Relaxed point defects in SrGa4O7 (C2/c)

Each is one defect in a periodic cell, named by the atoms that it adds and removes. Nearby atoms may have rearranged, and its site needn't be the most stable one. Unless it was free, the lattice is the bulk crystal's, which may come from another functional.

One O vacancy (Ga32O55Sr8), relaxed in r2SCAN:
95
Lattice="-1.5552 9.215 5.4964 -1.5552 -9.215 5.4964 11.9345 0 5.4902" pbc="T T T"
Ga 1.761 -0.698 1.642
O 3.528 -0.56 2.231
O 0.661 -0.052 2.98
O -1.15 -4.251 4.097
Sr -1.07 -1.651 4.112
Ga 7.131 -0.575 4.142
Ga 3.909 -0.504 4.084
O 5.542 0.327 4.113
O -1.049 4.767 4.132
Ga 0.45 -5.133 4.153
Ga 0.491 3.712 4.218
Ga 0.964 1.164 4.39
O 3.726 -2.182 4.721
O 2.732 0.669 4.968
O 3.731 -4.994 5.224
O 10.451 -0.417 5.196
O 3.775 4.192 5.257
O -0.101 0.428 5.743
O 0.862 -5.176 5.996
O 7.557 -0.614 5.991
O 0.909 4.098 6.054
O 6.618 2.217 6.282
O -0.201 -2.394 6.356
O -0.302 6.932 6.394
Ga 2.613 -5.407 6.617
Ga 9.321 -0.821 6.59
Ga 2.647 3.828 6.659
O -1.929 -5.018 6.833
Ga 3.18 0.587 6.803
Sr 11.465 1.675 6.755
Sr 4.825 6.323 6.843
Sr 4.805 -2.887 6.852
O 4.77 -0.316 6.858
Ga 6.383 0.542 6.906
O -1.918 4.284 6.856
Ga -0.329 5.196 6.902
Ga -0.349 -4.095 6.952
Ga 7.02 -5.429 7.121
Ga 0.241 -0.79 7.103
Ga 7.022 3.772 7.136
O 2.993 -6.982 7.447
O 9.777 -2.353 7.454
O 3.015 2.249 7.482
O 8.783 -5.177 7.699
O 1.997 -0.559 7.711
O 8.787 3.988 7.739
O 9.623 0.452 7.908
O 2.942 -4.181 7.969
O 2.981 5.064 7.998
O 5.913 -5.054 8.531
O -0.854 -0.409 8.528
O 5.923 4.15 8.549
O 0.096 -4.288 8.77
O 6.787 0.564 8.754
O 0.078 5.241 8.762
O 5.81 -2.256 9.03
O -0.889 2.409 9.008
O 5.823 6.964 9.025
Ga 1.813 -3.844 9.378
Ga 8.547 0.79 9.353
Ga 1.837 5.456 9.373
Ga 9.2 -5.154 9.541
Sr 4.043 -6.334 9.614
Sr -2.7 -1.759 9.619
Ga 2.408 -0.571 9.556
Sr 4.032 2.888 9.636
Ga 9.216 4.021 9.589
Ga 5.613 -0.582 9.665
O 4.014 0.298 9.657
Ga 6.236 -3.814 9.869
Ga -0.51 0.845 9.85
Ga 6.255 5.408 9.866
O 8.993 -6.854 10.11
O 2.148 -2.244 10.184
O 8.964 2.341 10.207
O 7.991 -4.06 10.471
O 1.238 0.586 10.472
O 8.033 5.209 10.458
O 8.891 -0.483 10.658
O -1.641 0.479 11.239
O 5.155 -4.19 11.299
O 5.146 5.027 11.278
O 6.036 -0.624 11.51
O 5.059 2.216 11.79
Ga 7.809 -0.876 12.084
Ga 8.416 -4.104 12.309
Ga 1.64 0.552 12.319
Ga 8.429 5.187 12.316
O 3.234 -0.339 12.386
Ga 4.844 0.532 12.397
Sr 9.959 1.718 12.385
O 8.233 -2.426 12.944
O 8.116 0.37 13.422
O 5.235 0.561 14.248
Ga 7.001 0.782 14.812

One O vacancy (Ga32O55Sr8, charge +1, atomic moments summing to 0.7 μB), loosely relaxed in r2SCAN:
95
Lattice="-1.5552 9.215 5.4964 -1.5552 -9.215 5.4964 11.9345 0 5.4902" pbc="T T T"
Sr -0.387 1.504 1.374
Ga 1.844 -0.859 1.604
O 3.586 -0.613 2.217
O 0.71 -0.407 2.98
O 0.596 2.379 3.472
Ga 3.992 -0.563 4.069
O 5.58 0.335 4.119
Ga 0.457 4.055 4.128
Ga 0.456 -5.203 4.239
Ga 7.167 -0.563 4.168
Ga 1.046 0.827 4.335
O -1.167 -4.347 4.542
O 3.806 -2.24 4.708
O 2.793 0.587 4.95
O 3.615 4.183 5.126
O 3.672 -5.064 5.189
O 10.45 -0.407 5.258
O -0.067 0.447 5.74
O 7.573 -0.611 6.02
O 0.79 4.016 5.971
O 0.811 -5.254 6.087
O -0.078 -2.334 6.226
O 6.59 2.23 6.269
O -0.161 6.795 6.273
Ga 2.602 -5.422 6.639
Ga 9.314 -0.859 6.634
Ga 2.575 3.797 6.577
Ga -0.442 -4.009 6.758
Ga 3.21 0.574 6.797
Sr 4.759 6.35 6.846
Sr 4.84 -2.866 6.889
O 4.799 -0.323 6.867
Ga 6.396 0.561 6.911
Sr -1.943 1.705 6.87
O -1.945 4.285 6.872
Ga -0.339 5.147 6.971
Ga 0.275 -0.776 7.095
Ga 6.998 3.793 7.096
Ga 7.024 -5.418 7.158
O 3.012 2.253 7.424
O 3.01 -6.987 7.465
O 9.762 -2.421 7.462
O 8.79 3.961 7.647
O 2.018 -0.549 7.711
O 8.81 -5.199 7.763
O 2.96 -4.169 7.949
O 2.862 5.052 7.91
O 9.668 0.35 7.999
O -0.854 -0.404 8.487
O 5.929 4.151 8.547
O 5.984 -5.033 8.609
O 0.006 -4.014 8.641
O 6.804 0.599 8.76
O 0.023 5.203 8.812
O -0.924 2.376 9.031
O 5.796 6.975 9.026
O 5.877 -2.225 9.066
O 10.767 4.868 9.194
Ga 1.777 -3.77 9.288
Ga 8.55 0.803 9.38
Ga 1.82 5.42 9.374
Ga 9.144 4.012 9.495
Sr 4.022 -6.295 9.615
Ga 9.144 -5.161 9.606
Sr -2.714 -1.667 9.624
Sr 10.764 -1.666 9.606
Ga 2.423 -0.546 9.556
O 4.024 0.326 9.615
Sr 4.023 2.868 9.615
Ga 5.625 -0.546 9.673
Ga -0.502 0.803 9.85
Ga 6.268 -3.771 9.942
Ga 6.225 5.421 9.858
O 2.169 -2.224 10.164
O 8.973 2.375 10.199
O 9.007 -6.836 10.262
O 8.022 5.202 10.419
O 1.244 0.599 10.47
O 8.039 -4.015 10.588
O 8.903 -0.403 10.744
O -1.62 0.35 11.231
O 5.085 -4.167 11.282
O 5.183 5.053 11.321
O 6.031 -0.548 11.518
O 5.034 2.253 11.807
Ga 7.773 -0.775 12.135
Ga 1.652 0.56 12.318
Ga 8.384 5.146 12.259
O 3.249 -0.323 12.363
Ga 4.838 0.574 12.433
Ga 8.487 -4.008 12.471
O 8.125 -2.333 13.004
O 8.116 0.447 13.49
O 5.257 0.586 14.279
Ga 7.004 0.827 14.896

One O vacancy (Ga32O55Sr8, charge +2), loosely relaxed in r2SCAN:
95
Lattice="-1.5552 9.215 5.4964 -1.5552 -9.215 5.4964 11.9345 0 5.4902" pbc="T T T"
Sr -0.378 1.561 1.37
Ga 1.813 -0.868 1.609
O 3.569 -0.637 2.217
O 0.706 -0.398 2.998
O 0.687 2.429 3.443
Sr -1.159 -1.751 4.137
Ga 3.958 -0.599 4.064
O 5.585 0.223 4.115
O -1.115 4.905 4.051
Ga 0.35 -5.193 4.157
Ga 7.215 -0.595 4.166
Ga 0.489 4.067 4.17
Ga 1.062 0.856 4.317
O 3.665 -2.25 4.705
O 2.827 0.635 4.931
O 3.708 -5.043 5.178
O 10.477 -0.402 5.234
O 3.874 4.188 5.238
O -0.039 0.509 5.74
O 0.782 -5.314 6.007
O 7.612 -0.623 6.01
O 0.903 4.026 6.002
O 0.039 -2.323 6.257
O 6.566 2.181 6.288
O -0.152 6.789 6.272
Ga 2.597 -5.592 6.486
Ga 9.365 -0.862 6.623
Ga 2.66 3.811 6.614
Sr 4.699 -2.871 6.814
O 4.795 -0.356 6.833
Ga 3.228 0.576 6.785
Ga 6.411 0.475 6.92
Sr -1.931 1.72 6.867
Ga -0.346 5.123 6.919
Sr 4.88 6.345 6.927
Ga 6.92 -5.399 7.124
Ga 0.602 -3.795 7.055
Ga 0.289 -0.705 7.081
Ga 6.986 3.629 7.248
O 3.022 -7.039 7.444
O 3.087 2.252 7.416
O 9.761 -2.423 7.458
O 8.678 -5.181 7.737
O 2.469 -4.048 7.685
O 2.039 -0.546 7.711
O 8.799 3.907 7.732
O 2.941 5.069 7.939
O 9.691 0.364 7.977
O 5.703 -5.03 8.499
O -0.857 -0.42 8.473
O 5.876 4.168 8.562
O 6.837 0.532 8.753
O 0.023 5.156 8.771
O 0.102 -3.912 8.86
O 5.593 -2.222 9.047
O -0.911 2.36 9.038
O 5.932 6.961 9.029
Ga 1.79 5.41 9.324
Ga 8.596 0.776 9.378
Ga 1.879 -3.77 9.484
Ga 2.467 -0.528 9.544
Sr 4.009 -6.565 9.616
Ga 9.098 -5.148 9.567
Sr -2.707 -1.753 9.594
O 4.029 0.396 9.612
Sr 4.012 2.887 9.618
Ga 9.235 4.02 9.578
O 10.7 -4.308 9.696
Ga 6.146 -3.774 9.749
Ga 5.593 -0.525 9.679
Ga -0.534 0.78 9.848
Ga 6.24 5.407 9.913
O 2.442 -2.222 10.184
O 8.966 2.354 10.193
O 8.924 -6.792 10.288
O 7.922 -3.922 10.372
O 1.228 0.537 10.467
O 8.005 5.144 10.466
O 8.925 -0.425 10.751
O -1.625 0.361 11.251
O 5.086 5.076 11.297
O 6.028 -0.533 11.51
O 5.558 -4.04 11.551
O 4.946 2.257 11.814
Ga 7.777 -0.702 12.143
Ga 7.428 -3.792 12.177
Ga 1.649 0.476 12.301
Ga 8.379 5.121 12.315
O 3.264 -0.356 12.393
Ga 4.832 0.577 12.44
O 9.984 4.246 12.371
O 8.009 -2.323 12.969
O 8.112 0.51 13.484
O 5.246 0.624 14.289
Ga 7.009 0.849 14.907
